Relaxed structures from a DFT study of the gas-phase reaction Si(CH3)2(N(CH3)2)2 + Si(OH)2(OSiH3)2 → Si(CH3)2(N(CH3)2)(OSi(OH)(OSiH3)2) + HN(CH3)2; second reactant: a molecular model of a geminal silanol, surface modeled: silica

They can include metastable forms and fragments. Learned potentials proposed many of the starting structures.

A free molecule (4 C, 19 H, 1 N, 4 O and 4 Si atoms, singlet), relaxed in ωB97X-D3(BJ):
32
pbc="F F F"
C -0.429 0.473 2.482
H 0.248 0.659 3.339
H -0.553 -0.614 2.367
H -1.419 0.891 2.736
N 0.07 1.066 1.248
C 0.241 2.504 1.356
H 0.601 2.925 0.408
H 0.954 2.787 2.156
H -0.726 2.987 1.588
Si 1.159 0.112 0.298
C 1.62 1.03 -1.252
H 2.157 0.343 -1.926
H 0.729 1.397 -1.783
H 2.284 1.885 -1.05
C 2.669 -0.433 1.238
H 3.311 -1.078 0.618
H 3.266 0.436 1.559
H 2.386 -1.003 2.137
O 0.345 -1.273 -0.096
Si -1.175 -1.544 -0.575
O -2.004 -2.126 0.707
H -2.834 -2.577 0.527
O -1.856 -0.188 -1.149
Si -2.458 1.256 -0.654
H -1.519 2.354 -0.984
H -2.791 1.265 0.79
H -3.712 1.482 -1.42
O -1.175 -2.641 -1.775
Si -0.089 -3.008 -2.951
H 0.612 -1.779 -3.408
H -0.825 -3.611 -4.089
H 0.914 -3.977 -2.442

The products' complex (6 C, 26 H, 2 N, 4 O and 4 Si atoms, singlet), relaxed in ωB97X-D3(BJ):
42
pbc="F F F"
C 0.713 -3.431 1.502
H 1.446 -4.25 1.372
H 0.488 -3.013 0.509
H -0.219 -3.844 1.913
N 1.204 -2.358 2.368
C 2.434 -1.75 1.864
H 3.253 -2.48 1.724
H 2.773 -0.964 2.555
H 2.224 -1.282 0.89
Si 0.257 0.721 -1.406
C -0.982 1.061 -2.75
H -1.917 1.466 -2.335
H -1.222 0.115 -3.262
H -0.599 1.763 -3.506
C 1.868 0.11 -2.121
H 2.303 0.86 -2.801
H 2.604 -0.093 -1.328
H 1.721 -0.822 -2.691
N 0.452 2.127 -0.417
C 1.347 2.026 0.727
H 2.402 2.231 0.456
H 1.052 2.745 1.51
H 1.287 1.022 1.172
C 0.448 3.456 -1
H 1.449 3.764 -1.364
H -0.256 3.51 -1.841
H 0.125 4.201 -0.25
O -0.285 -0.491 -0.425
H 1.356 -2.716 3.304
Si -1.433 -0.491 0.742
O -0.782 -0.461 2.218
H -0.065 -1.133 2.38
O -2.413 0.788 0.565
Si -2.448 2.39 0.91
H -2.428 3.178 -0.347
H -1.339 2.811 1.798
H -3.734 2.668 1.601
O -2.31 -1.848 0.499
Si -2.619 -2.693 -0.87
H -1.461 -3.558 -1.222
H -2.893 -1.781 -2.011
H -3.804 -3.553 -0.63

The reactants' complex (6 C, 26 H, 2 N, 4 O and 4 Si atoms, singlet), relaxed in ωB97X-D3(BJ):
42
pbc="F F F"
C 0.351 0.368 2.214
H 0.067 0.122 3.255
H -0.424 1.015 1.782
H 1.285 0.954 2.244
N 0.532 -0.834 1.395
C 1.573 -1.701 1.944
H 1.317 -2.088 2.95
H 1.757 -2.555 1.279
H 2.518 -1.138 2.032
Si -0.947 -1.547 0.783
C -0.617 -3.326 0.329
H 0.221 -3.439 -0.376
H -0.401 -3.938 1.218
H -1.516 -3.745 -0.153
C -2.292 -1.46 2.073
H -2.57 -0.427 2.331
H -3.201 -1.988 1.747
H -1.935 -1.949 2.995
N -1.453 -0.642 -0.628
C -2.876 -0.397 -0.855
H -3.409 -1.297 -1.218
H -3.002 0.396 -1.611
H -3.363 -0.055 0.068
C -0.767 -0.995 -1.875
H -1.193 -1.903 -2.34
H -0.846 -0.169 -2.602
H 0.303 -1.163 -1.691
O 1.925 0.563 -0.607
H 1.456 0.005 0.057
Si 1.198 1.967 -1.004
O -0.391 1.961 -0.641
H -0.813 1.074 -0.57
O 1.839 3.241 -0.218
Si 1.211 4.346 0.816
H 2.312 5.249 1.236
H 0.141 5.146 0.168
H 0.652 3.683 2.025
O 1.469 2.184 -2.596
Si 2.289 1.315 -3.717
H 3.719 1.167 -3.346
H 2.19 2.037 -5.011
H 1.691 -0.037 -3.881
